Relaxed structures from a DFT study of these cases:
- (dimethylamino)trimethylsilane adsorbed on α-cristobalite SiO2(101) with 4.9 OCH3 per nm²
- the reaction OMe* + SiMe3(NMe2) → NMe2* + SiMe3(OMe) (SiMe3(NMe2) = (dimethylamino)trimethylsilane) on α-cristobalite SiO2(101) with 4.9 OCH3 per nm²
- the reaction SiMe3(NMe2) → SiMe3* + NMe2* (opening one of the surface's Si-O bonds; SiMe3(NMe2) = (dimethylamino)trimethylsilane) on α-cristobalite SiO2(101) with 4.9 OCH3 per nm²

They can include metastable forms and reference structures, such as a clean host or a free molecule. Learned potentials proposed many of the starting structures, and made any amorphous part.

A slab (C8H32O64Si32), relaxed in r2SCAN+rVV10 with the first 40 atoms held:
136
Lattice="12.8567 0 0 -2.0524 12.6918 0 0 0 30" pbc="T T F"
H 7.08 2.814 6
H 3.353 5.987 6
H -0.375 9.16 6
H 8.755 12.333 6
H 1.73 0.184 6.474
H 10.859 3.357 6.474
H 7.132 6.53 6.474
H 3.405 9.703 6.474
O 5.86 1.102 7.332
O 2.133 4.275 7.332
O 11.262 7.448 7.332
O 7.535 10.621 7.332
Si 6.589 2.542 7.355
Si 2.862 5.715 7.355
Si -0.866 8.888 7.355
Si 8.264 12.061 7.355
Si 2.254 0.294 7.843
O 9.266 0.518 7.774
Si 11.383 3.467 7.843
O 5.539 3.691 7.774
Si 7.656 6.64 7.843
O 1.812 6.864 7.774
Si 3.929 9.813 7.843
O 10.942 10.037 7.774
O 0 2.816 7.898
O 9.129 5.989 7.898
O 5.402 9.162 7.898
O 1.675 12.335 7.898
Si 5.232 0.017 8.345
O 2.383 1.84 8.29
Si 1.505 3.19 8.345
O 11.512 5.013 8.29
Si 10.634 6.363 8.345
O 7.785 8.186 8.29
Si 6.907 9.536 8.345
O 4.058 11.358 8.29
O 7.806 2.577 8.414
O 4.078 5.75 8.414
O 0.351 8.923 8.414
O 9.48 12.096 8.414
Si 9.105 1.719 8.842
Si 5.377 4.89 8.846
Si 1.646 8.064 8.842
Si 10.777 11.238 8.837
O 10.407 2.675 8.864
O 6.677 5.85 8.866
O 2.953 9.017 8.868
O -0.774 12.191 8.866
O 5.275 0.638 9.84
O 1.55 3.839 9.823
O 10.667 7.007 9.828
O 6.938 10.145 9.849
O 8.923 1.104 10.321
O 5.196 4.279 10.329
O 1.417 7.465 10.322
O 10.557 10.628 10.31
Si 4.771 0.352 11.346
O 0.275 2.108 11.283
Si 1.014 3.543 11.315
O 9.371 5.305 11.303
Si 10.137 6.727 11.328
O 5.682 8.456 11.39
Si 6.439 9.884 11.364
O 2.001 11.596 11.353
O 11.047 0.601 11.846
Si 9.581 1.276 11.787
O 3.712 1.486 11.79
Si 5.83 4.419 11.811
O -0.034 4.68 11.761
O 3.547 6.92 11.775
Si 2.074 7.583 11.79
O 9.109 7.883 11.781
O -0.157 10.097 11.762
Si -1.62 10.783 11.763
O 5.404 11.04 11.811
O 7.308 3.778 11.88
O 9.735 2.837 12.171
O 5.939 5.974 12.243
O -1.447 12.336 12.171
Si 12.56 0.98 12.282
Si 8.825 4.165 12.303
Si 5.029 7.307 12.301
O 2.215 9.127 12.254
Si 1.325 10.478 12.288
O 5.998 0.404 12.395
O 2.248 3.583 12.356
O 11.373 6.758 12.365
O 7.666 9.921 12.414
O 8.608 0.545 12.839
Si 3.525 2.719 12.824
O 4.861 3.636 12.839
Si -0.211 5.888 12.826
O 1.134 6.798 12.842
O 10.29 10.045 12.833
Si 8.987 9.091 12.857
Si 5.264 12.271 12.858
O -0.211 1.566 13.789
O 8.918 4.738 13.811
O 4.953 7.858 13.824
O 1.269 11.074 13.797
H 3.918 10.13 14.183
O 3.214 2.228 14.333
O -0.504 5.363 14.323
H 7.681 6.919 14.328
O 8.924 8.594 14.385
O 5.163 11.799 14.395
H 4.194 0.442 14.727
H 0.667 3.675 14.673
H 3.488 6.626 14.652
H -0.283 9.998 14.688
H 10.239 3.455 14.777
H 1.042 0.296 14.851
C 0.06 0.766 14.936
C 4.48 7.03 14.879
C 0.751 10.304 14.878
C 4.301 10.814 14.943
C 9.296 3.976 14.953
C 7.931 7.765 14.973
H 1.36 9.41 15.046
C 4.144 1.467 15.101
H 5.143 1.912 15.069
C 0.449 4.652 15.109
H 5.167 6.197 15.058
H 10.101 12.685 15.067
H 8.521 3.247 15.209
H 1.381 5.218 15.2
H 7.03 8.345 15.178
H 3.461 11.298 15.447
H 4.871 10.234 15.671
H 0.053 1.424 15.805
H 9.425 4.671 15.783
H 4.414 7.638 15.782
H 0.776 10.926 15.773
H 8.338 7.378 15.908
H 3.792 1.459 16.133
H 0.02 4.517 16.102

A slab (C9H35NO63Si32), relaxed in r2SCAN+rVV10 with the first 40 atoms held:
140
Lattice="12.8567 0 0 -2.0524 12.6918 0 0 0 30" pbc="T T F"
H 7.08 2.814 6
H 3.353 5.987 6
H -0.375 9.16 6
H 8.755 12.333 6
H 1.73 0.184 6.474
H 10.859 3.357 6.474
H 7.132 6.53 6.474
H 3.405 9.703 6.474
O 5.86 1.102 7.332
O 2.133 4.275 7.332
O 11.262 7.448 7.332
O 7.535 10.621 7.332
Si 6.589 2.542 7.355
Si 2.862 5.715 7.355
Si -0.866 8.888 7.355
Si 8.264 12.061 7.355
Si 2.254 0.294 7.843
O 9.266 0.518 7.774
Si 11.383 3.467 7.843
O 5.539 3.691 7.774
Si 7.656 6.64 7.843
O 1.812 6.864 7.774
Si 3.929 9.813 7.843
O 10.942 10.037 7.774
O 0 2.816 7.898
O 9.129 5.989 7.898
O 5.402 9.162 7.898
O 1.675 12.335 7.898
Si 5.232 0.017 8.345
O 2.383 1.84 8.29
Si 1.505 3.19 8.345
O 11.512 5.013 8.29
Si 10.634 6.363 8.345
O 7.785 8.186 8.29
Si 6.907 9.536 8.345
O 4.058 11.358 8.29
O 7.806 2.577 8.414
O 4.078 5.75 8.414
O 0.351 8.923 8.414
O 9.48 12.096 8.414
Si 9.103 1.717 8.839
Si 5.378 4.891 8.846
Si 1.647 8.064 8.842
Si 10.777 11.238 8.839
O 10.406 2.673 8.866
O 6.678 5.85 8.866
O 2.952 9.018 8.868
O -0.774 12.192 8.866
O 5.28 0.641 9.838
O 1.555 3.837 9.825
O 10.653 7 9.834
O 6.937 10.16 9.839
O 8.907 1.085 10.307
O 5.204 4.279 10.33
O 1.427 7.463 10.322
O 10.567 10.634 10.316
Si 4.79 0.351 11.348
O 0.308 2.1 11.297
Si 1.036 3.54 11.321
O 9.4 5.295 11.344
Si 10.15 6.724 11.346
O 5.733 8.443 11.383
Si 6.468 9.883 11.361
O 2.022 11.595 11.355
O 11.057 0.569 11.787
Si 9.591 1.248 11.76
O 3.733 1.481 11.802
Si 5.85 4.415 11.807
O -0.017 4.67 11.773
O 3.575 6.933 11.767
Si 2.097 7.582 11.785
O 9.114 7.862 11.825
O -0.143 10.108 11.766
Si -1.61 10.787 11.77
O 5.416 11.019 11.826
O 7.328 3.772 11.865
O 9.759 2.808 12.132
O 5.958 5.968 12.245
O -1.445 12.337 12.196
Si 12.551 0.975 12.266
Si 8.847 4.129 12.307
Si 5.059 7.31 12.297
O 2.228 9.126 12.253
Si 1.342 10.479 12.288
O 6.026 0.401 12.388
O 2.273 3.582 12.358
O 11.407 6.766 12.361
O 7.716 9.944 12.376
O 8.637 0.523 12.834
Si 3.549 2.718 12.832
O 4.887 3.631 12.839
Si -0.185 5.888 12.828
O 1.167 6.788 12.839
O 10.309 10.044 12.843
Si 9.001 9.085 12.89
Si 5.283 12.26 12.86
O 12.553 1.58 13.771
O 8.935 4.623 13.843
O 4.989 7.873 13.816
O 1.295 11.07 13.8
H 7.678 6.901 14.057
H 3.937 10.138 14.196
O 3.246 2.237 14.344
O -0.472 5.375 14.331
O 5.181 11.808 14.403
N 8.898 8.558 14.49
H 4.23 0.454 14.743
H 10.391 3.436 14.733
H 0.603 3.63 14.704
H 3.363 6.902 14.681
H -0.254 9.976 14.669
H 11.267 0.346 14.852
C 12.273 0.775 14.909
C 9.381 3.807 14.922
C 4.426 7.094 14.864
C 8.02 7.485 14.91
C 0.77 10.303 14.877
H 4.945 6.136 14.968
C 4.335 10.812 14.957
H -1.904 12.658 14.999
C 4.185 1.482 15.107
H 5.183 1.926 15.057
H 8.707 2.959 15.078
C 0.483 4.642 15.096
H 1.457 5.141 15.093
H 1.389 9.419 15.065
H 10.049 10.137 15.254
H 7.14 7.874 15.439
H 3.507 11.288 15.486
H 8.553 6.801 15.579
C 9.389 9.344 15.604
H 4.923 10.222 15.662
H 12.338 1.411 15.792
H 9.393 4.426 15.819
H 4.528 7.655 15.794
H 0.767 10.932 15.767
H 3.848 1.485 16.143
H 0.115 4.593 16.121
H 8.565 9.806 16.167
H 9.953 8.708 16.298

A slab (C9H35NO63Si32), relaxed in r2SCAN+rVV10 with the first 40 atoms held:
140
Lattice="12.8567 0 0 -2.0524 12.6918 0 0 0 30" pbc="T T F"
H 7.08 2.814 6
H 3.353 5.987 6
H -0.375 9.16 6
H 8.755 12.333 6
H 1.73 0.184 6.474
H 10.859 3.357 6.474
H 7.132 6.53 6.474
H 3.405 9.703 6.474
O 5.86 1.102 7.332
O 2.133 4.275 7.332
O 11.262 7.448 7.332
O 7.535 10.621 7.332
Si 6.589 2.542 7.355
Si 2.862 5.715 7.355
Si -0.866 8.888 7.355
Si 8.264 12.061 7.355
Si 2.254 0.294 7.843
O 9.266 0.518 7.774
Si 11.383 3.467 7.843
O 5.539 3.691 7.774
Si 7.656 6.64 7.843
O 1.812 6.864 7.774
Si 3.929 9.813 7.843
O 10.942 10.037 7.774
O 0 2.816 7.898
O 9.129 5.989 7.898
O 5.402 9.162 7.898
O 1.675 12.335 7.898
Si 5.232 0.017 8.345
O 2.383 1.84 8.29
Si 1.505 3.19 8.345
O 11.512 5.013 8.29
Si 10.634 6.363 8.345
O 7.785 8.186 8.29
Si 6.907 9.536 8.345
O 4.058 11.358 8.29
O 7.806 2.577 8.414
O 4.078 5.75 8.414
O 0.351 8.923 8.414
O 9.48 12.096 8.414
Si 9.104 1.718 8.839
Si 5.377 4.89 8.845
Si 1.65 8.065 8.846
Si 10.775 11.237 8.842
O 10.408 2.673 8.866
O 6.678 5.849 8.865
O 2.952 9.022 8.866
O -0.775 12.19 8.867
O 5.274 0.635 9.842
O 1.547 3.824 9.83
O 10.655 7.012 9.829
O 6.93 10.182 9.826
O 8.902 1.103 10.315
O 5.199 4.274 10.326
O 1.467 7.463 10.332
O 10.553 10.632 10.319
O 0.332 2.085 11.342
Si 1.037 3.536 11.332
O 9.406 5.286 11.312
Si 10.147 6.72 11.334
Si 6.435 9.91 11.336
Si 4.771 0.365 11.352
O 5.701 8.473 11.356
O 1.984 11.618 11.37
O 11.044 0.585 11.793
Si 9.579 1.262 11.771
O 3.729 1.514 11.795
Si 5.854 4.426 11.797
O -0.023 4.665 11.772
Si 2.111 7.597 11.809
O 9.111 7.846 11.835
O -0.165 10.098 11.77
Si -1.641 10.759 11.785
O 5.382 11.046 11.794
O 7.326 3.769 11.856
O 3.594 6.965 11.853
O 9.744 2.817 12.17
O 5.989 5.983 12.202
O -1.488 12.305 12.231
Si 12.538 0.964 12.294
Si 8.838 4.148 12.301
Si 5.105 7.328 12.316
O 2.215 9.148 12.261
O 7.692 9.991 12.341
Si 1.313 10.49 12.297
O 5.999 0.412 12.403
O 2.277 3.614 12.362
O 11.4 6.759 12.354
O 8.621 0.525 12.835
Si 3.552 2.746 12.832
O 4.89 3.661 12.843
Si -0.185 5.889 12.821
O 1.158 6.796 12.837
O 10.285 9.98 12.844
Si 8.923 9.081 12.869
Si 5.262 12.269 12.85
O 12.522 1.561 13.802
O 8.916 4.699 13.82
O 5.154 7.875 13.841
O 1.25 11.076 13.809
H 3.917 10.118 14.174
O 3.246 2.263 14.343
O -0.488 5.385 14.325
N 8.565 8.571 14.444
O 5.18 11.775 14.384
H 9.967 6.994 14.452
H 4.172 0.452 14.745
H 10.292 3.436 14.735
H 0.583 3.643 14.722
H -0.298 9.981 14.678
H 11.053 0.48 14.812
H 7.185 10.12 14.805
C 12.103 0.776 14.912
C 9.333 3.92 14.936
H 4.581 6.15 14.873
C 0.731 10.297 14.881
C 4.274 10.823 14.927
H 5.177 1.893 15.043
H 6.295 6.612 15.021
C 5.273 6.994 14.952
H 10.668 12.569 15.008
C 4.164 1.484 15.103
C 0.462 4.658 15.104
H 1.434 5.16 15.105
C 9.466 7.671 15.143
H 1.346 9.407 15.051
H 8.586 3.159 15.179
C 7.857 9.459 15.35
H 3.421 11.337 15.374
H 10.234 8.217 15.711
H 4.803 10.26 15.698
H 12.217 1.382 15.811
H 9.45 4.594 15.784
H 0.739 10.915 15.779
H 8.899 7.058 15.852
H 5.035 7.558 15.854
H 8.549 10.078 15.942
H 3.835 1.504 16.142
H 0.085 4.618 16.127
H 7.261 8.87 16.056

A slab (C8H32O64Si32), relaxed in r2SCAN+rVV10 with the first 40 atoms held:
136
Lattice="12.8567 0 0 -2.0524 12.6918 0 0 0 30" pbc="T T F"
H 7.08 2.814 6
H 3.353 5.987 6
H -0.375 9.16 6
H 8.755 12.333 6
H 1.73 0.184 6.474
H 10.859 3.357 6.474
H 7.132 6.53 6.474
H 3.405 9.703 6.474
O 5.86 1.102 7.332
O 2.133 4.275 7.332
O 11.262 7.448 7.332
O 7.535 10.621 7.332
Si 6.589 2.542 7.355
Si 2.862 5.715 7.355
Si -0.866 8.888 7.355
Si 8.264 12.061 7.355
Si 2.254 0.295 7.843
O 9.267 0.518 7.774
Si 11.383 3.467 7.843
O 5.539 3.691 7.774
Si 7.656 6.64 7.843
O 1.812 6.864 7.774
Si 3.929 9.813 7.843
O 10.941 10.037 7.774
O 0 2.816 7.898
O 9.129 5.989 7.898
O 5.402 9.162 7.898
O 1.675 12.335 7.898
Si 5.232 0.017 8.345
O 2.383 1.84 8.29
Si 1.505 3.19 8.345
O 11.512 5.013 8.29
Si 10.634 6.363 8.345
O 7.785 8.186 8.29
Si 6.907 9.536 8.345
O 4.058 11.358 8.29
O 7.806 2.577 8.414
O 4.078 5.75 8.414
O 0.351 8.923 8.414
O 9.481 12.096 8.414
Si 9.105 1.719 8.841
Si 5.376 4.89 8.843
Si 1.651 8.065 8.846
Si 10.776 11.237 8.84
O 10.407 2.676 8.864
O 6.678 5.847 8.865
O 2.952 9.023 8.865
O -0.774 12.189 8.867
O 5.269 0.642 9.837
O 1.539 3.831 9.828
O 10.671 7.003 9.828
O 6.922 10.168 9.836
O 8.921 1.109 10.321
O 5.182 4.269 10.319
O 1.47 7.47 10.336
O 10.549 10.633 10.318
Si 4.737 0.381 11.338
O 0.244 2.126 11.307
Si 0.991 3.557 11.32
O 9.332 5.327 11.305
Si 10.109 6.742 11.317
O 5.622 8.49 11.347
Si 6.387 9.913 11.339
O 1.936 11.64 11.347
O -0.046 4.714 11.748
O 9.089 7.915 11.735
Si 9.555 1.294 11.795
O 3.697 1.54 11.759
Si 5.817 4.433 11.796
Si 2.079 7.622 11.827
O -0.195 10.108 11.813
Si -1.662 10.785 11.788
O 5.362 11.079 11.781
O 11.017 0.617 11.883
O 7.285 3.767 11.876
O 3.553 6.975 11.924
O 9.716 2.858 12.168
O 5.966 5.995 12.175
O -1.494 12.339 12.198
Si 12.532 0.997 12.308
Si 8.794 4.178 12.299
Si 5.079 7.335 12.335
O 2.195 9.178 12.26
Si 1.292 10.518 12.299
O 5.951 0.424 12.402
O 2.215 3.602 12.374
O 11.328 6.768 12.377
O 7.619 9.961 12.381
O 8.56 0.578 12.837
Si 3.51 2.751 12.82
O 4.834 3.687 12.837
Si -0.234 5.916 12.819
O 1.09 6.851 12.843
Si 8.907 9.102 12.823
O 10.238 10.033 12.848
Si 5.224 12.294 12.849
O -0.225 1.584 13.815
O 8.877 4.746 13.814
O 1.259 11.128 13.805
O 5.199 7.868 13.856
H 3.899 10.13 14.132
O 3.222 2.235 14.324
O -0.521 5.388 14.318
O 8.631 8.554 14.315
O 5.129 11.805 14.379
H 0.627 3.7 14.725
H 6.563 6.546 14.708
H 9.752 6.846 14.707
H -0.302 10.121 14.745
H 4.27 0.497 14.761
H 10.171 3.464 14.816
H 1.053 0.324 14.856
C 9.19 3.93 14.94
C 0.754 10.366 14.896
C 4.305 10.778 14.91
C 0.065 0.781 14.954
H 5.17 2.009 15.041
C 5.651 7.091 14.96
H 1.32 9.437 15.022
H 12.169 0 15.088
C 4.188 1.531 15.102
H 8.435 3.151 15.083
C 0.457 4.709 15.105
H 1.404 5.255 15.11
C 9.597 7.854 15.094
H 10.555 8.383 15.1
H 4.879 6.382 15.274
H 3.481 11.225 15.47
H 4.911 10.167 15.58
H 0.061 1.432 15.828
H 9.21 4.575 15.819
H 5.867 7.776 15.78
H 0.851 10.968 15.8
H 3.851 1.546 16.139
H 0.075 4.652 16.125
H 9.219 7.798 16.115

A slab (C13H47NO64Si33), relaxed in r2SCAN+rVV10 with the first 40 atoms held:
158
Lattice="12.8567 0 0 -2.0524 12.6918 0 0 0 30" pbc="T T F"
H 7.08 2.814 6
H 3.353 5.987 6
H -0.375 9.16 6
H 8.755 12.333 6
H 1.73 0.184 6.474
H 10.859 3.357 6.474
H 7.132 6.53 6.474
H 3.405 9.703 6.474
O 5.86 1.102 7.332
O 2.133 4.275 7.332
O 11.262 7.448 7.332
O 7.535 10.621 7.332
Si 6.589 2.542 7.355
Si 2.862 5.715 7.355
Si -0.866 8.888 7.355
Si 8.264 12.061 7.355
Si 2.254 0.294 7.843
O 9.266 0.518 7.774
Si 11.383 3.467 7.843
O 5.539 3.691 7.774
Si 7.656 6.64 7.843
O 1.812 6.864 7.774
Si 3.929 9.813 7.843
O 10.942 10.037 7.774
O 0 2.816 7.898
O 9.129 5.989 7.898
O 5.402 9.162 7.898
O 1.675 12.335 7.898
Si 5.232 0.017 8.345
O 2.383 1.84 8.29
Si 1.505 3.19 8.345
O 11.512 5.013 8.29
Si 10.634 6.363 8.345
O 7.785 8.186 8.29
Si 6.907 9.536 8.345
O 4.058 11.358 8.29
O 7.806 2.577 8.414
O 4.078 5.75 8.414
O 0.351 8.923 8.414
O 9.48 12.096 8.414
O 10.405 2.67 8.849
Si 5.367 4.89 8.826
Si 1.653 8.054 8.838
Si 10.765 11.237 8.828
Si 9.105 1.707 8.877
O 6.676 5.84 8.864
O 2.947 9.024 8.865
O -0.78 12.179 8.86
O 1.602 3.932 9.779
O 10.707 7.026 9.821
O 6.927 10.189 9.84
O 5.258 0.596 9.867
O 5.098 4.24 10.274
O 1.539 7.33 10.281
O 10.438 10.627 10.285
O 9.025 1.136 10.405
O 1.537 11.689 11.092
Si 4.571 0.268 11.296
O 0.491 2.229 11.29
Si 1.179 3.68 11.308
Si 10.196 6.912 11.341
Si 6.477 10.006 11.384
O 7.371 3.773 11.5
O 9.214 5.655 11.454
O 5.759 8.559 11.456
Si 5.902 4.423 11.655
Si 2.161 7.661 11.736
O -0.343 9.94 11.686
Si -1.683 10.834 11.694
O 3.723 1.557 11.778
Si 9.773 1.576 11.79
O 9.931 3.198 11.754
O 0.121 4.784 11.817
O 9.343 8.203 11.762
O 11.235 0.873 11.909
O 2.14 9.257 11.88
O 5.571 11.234 11.903
O -1.309 12.381 11.915
O 6.038 5.99 11.994
O 3.648 7.088 11.973
Si 8.78 4.267 12.126
Si 1.128 10.482 12.073
Si -0.047 1.056 12.24
O 2.459 3.771 12.295
Si 5.209 7.34 12.339
O 11.435 6.821 12.373
O 7.702 10.059 12.428
O 3.532 12.574 12.479
Si 3.673 2.814 12.782
O 5.057 3.657 12.803
Si -0.105 6.021 12.828
O 1.198 6.983 12.847
Si 9.027 9.307 12.89
O 10.252 10.365 12.932
Si 4.542 11.487 13.141
O 8.963 1.256 13.155
O 4.077 9.951 13.45
O 1.105 11.019 13.612
O 8.519 4.424 13.719
O 0.303 1.461 13.764
H 11.369 3.095 13.909
O 5.492 7.606 13.914
H 8.28 6.431 14.198
O 3.42 2.3 14.294
H 2.671 8.739 14.306
H 1.898 0.296 14.401
O -0.382 5.56 14.356
O 8.817 8.731 14.386
H 9.223 12.348 14.392
C 8.843 5.553 14.518
H 9.914 5.771 14.484
H -0.715 10.497 14.472
H 5.928 1.351 14.599
H 5.865 5.662 14.578
H 0.551 9.262 14.609
C 3.416 9.479 14.605
C 0.354 10.339 14.615
Si 9.605 1.414 14.7
H 0.839 3.911 14.714
N 4.84 12.161 14.691
C 0.947 0.686 14.763
C 10.869 2.793 14.824
C 5.382 6.591 14.897
H 10.751 8.106 14.883
H 7.706 11.627 14.86
H 4.843 0.026 15.018
C 5.862 0.412 15.147
C 0.617 4.9 15.125
H 4.329 6.38 15.12
H 2.911 10.279 15.144
C 8.369 12.466 15.058
H -1.745 12.556 15.092
H 10.39 3.677 15.239
H 1.535 5.497 15.152
C 9.874 8.588 15.325
H 4.132 8.992 15.265
H 5.914 10.472 15.35
H 11.648 2.48 15.524
C 3.78 3.021 15.458
H 4.856 3.215 15.485
H 3.251 3.977 15.514
H 8.571 5.315 15.549
H 1.139 1.342 15.613
H 7.679 2.678 15.577
H 0.647 10.744 15.585
H 10.162 9.566 15.721
H 5.871 6.949 15.805
C 5.38 11.332 15.76
C 8.39 1.968 16.006
H 0.235 4.784 16.139
H 9.51 7.967 16.145
H 8.727 12.395 16.089
H 6.007 0.626 16.206
H 3.507 2.417 16.325
H 4.595 10.952 16.424
H 6.088 11.891 16.379
H 7.843 1.189 16.523
H 8.978 2.51 16.752

A slab (C8H32O64Si32), relaxed in r2SCAN+rVV10 with the first 40 atoms held:
136
Lattice="12.8567 0 0 -2.0524 12.6918 0 0 0 30" pbc="T T F"
H 7.08 2.814 6
H 3.353 5.987 6
H -0.375 9.16 6
H 8.755 12.333 6
H 1.73 0.184 6.474
H 10.859 3.357 6.474
H 7.132 6.53 6.474
H 3.405 9.703 6.474
O 5.86 1.102 7.332
O 2.133 4.275 7.332
O 11.262 7.448 7.332
O 7.535 10.621 7.332
Si 6.589 2.542 7.355
Si 2.862 5.715 7.355
Si -0.866 8.888 7.355
Si 8.264 12.061 7.355
Si 2.254 0.294 7.843
O 9.266 0.518 7.774
Si 11.383 3.467 7.843
O 5.539 3.691 7.774
Si 7.656 6.64 7.843
O 1.812 6.864 7.774
Si 3.929 9.813 7.843
O 10.942 10.037 7.774
O 0 2.816 7.898
O 9.129 5.989 7.898
O 5.402 9.162 7.898
O 1.675 12.335 7.898
Si 5.232 0.017 8.345
O 2.383 1.84 8.29
Si 1.505 3.19 8.345
O 11.512 5.013 8.29
Si 10.634 6.363 8.345
O 7.785 8.186 8.29
Si 6.907 9.536 8.345
O 4.058 11.358 8.29
O 7.806 2.577 8.414
O 4.078 5.75 8.414
O 0.351 8.923 8.414
O 9.48 12.096 8.414
Si 9.104 1.718 8.845
Si 5.377 4.892 8.845
Si 1.65 8.064 8.845
Si 10.779 11.238 8.844
O 10.407 2.675 8.865
O 6.679 5.848 8.865
O 2.952 9.021 8.865
O -0.775 12.194 8.865
O 5.26 0.654 9.83
O 1.531 3.827 9.831
O 10.661 7 9.83
O 6.934 10.172 9.83
O 8.91 1.115 10.328
O 5.185 4.29 10.329
O 1.456 7.462 10.328
O 10.585 10.633 10.327
Si 4.69 0.406 11.319
O 0.187 2.163 11.321
Si 0.962 3.58 11.32
O 9.32 5.334 11.323
Si 10.093 6.754 11.32
O 5.592 8.506 11.321
Si 6.365 9.925 11.319
O 1.863 11.679 11.317
O 3.67 1.586 11.725
O -0.056 4.761 11.727
O 9.072 7.934 11.725
O 5.344 11.105 11.723
Si 9.519 1.291 11.814
Si 5.792 4.465 11.816
Si 2.066 7.639 11.814
Si -1.662 10.811 11.813
O 10.985 0.623 11.918
O 7.258 3.798 11.922
O 3.531 6.97 11.917
O -0.197 10.142 11.918
O 9.667 2.853 12.201
O 5.94 6.027 12.204
O 2.214 9.201 12.201
O -1.513 12.374 12.197
Si 12.501 1.021 12.323
Si 8.775 4.195 12.325
Si 5.047 7.368 12.325
Si 1.32 10.541 12.322
O 5.902 0.442 12.388
O 2.175 3.617 12.387
O 11.306 6.794 12.386
O 7.578 9.966 12.386
O 8.521 0.548 12.844
Si 3.48 2.772 12.814
O 4.794 3.722 12.845
Si -0.246 5.948 12.815
O 1.068 6.897 12.845
Si 8.883 9.121 12.813
O 10.196 10.071 12.844
Si 5.155 12.29 12.814
O -0.246 1.601 13.832
O 8.886 4.777 13.833
O 5.152 7.951 13.833
O 1.428 11.129 13.828
O 3.204 2.222 14.308
O -0.523 5.402 14.31
O 8.606 8.573 14.308
O 4.881 11.74 14.308
H 4.406 0.571 14.712
H 0.631 3.722 14.726
H 9.779 6.907 14.731
H 6.044 10.068 14.732
H 1.006 0.285 14.843
H 10.112 3.442 14.852
H 6.455 6.714 14.873
H 2.682 9.828 14.854
C 0.045 0.79 14.966
C 9.161 3.967 14.972
C 5.454 7.142 14.965
C 1.716 10.325 14.968
H 12.117 0.045 15.127
C 4.198 1.57 15.097
H 5.126 2.149 15.111
H 8.362 3.238 15.137
C 0.466 4.736 15.094
H 1.413 5.282 15.076
H 4.723 6.334 15.08
C 9.598 7.918 15.098
H 10.538 8.477 15.087
H 0.937 9.572 15.125
C 5.876 11.084 15.093
H 6.82 11.634 15.069
H 0.096 1.446 15.836
H 9.226 4.627 15.838
H 5.418 7.781 15.847
H 1.754 10.984 15.835
H 3.812 1.494 16.114
H 0.099 4.695 16.12
H 9.224 7.873 16.121
H 5.512 11.05 16.121
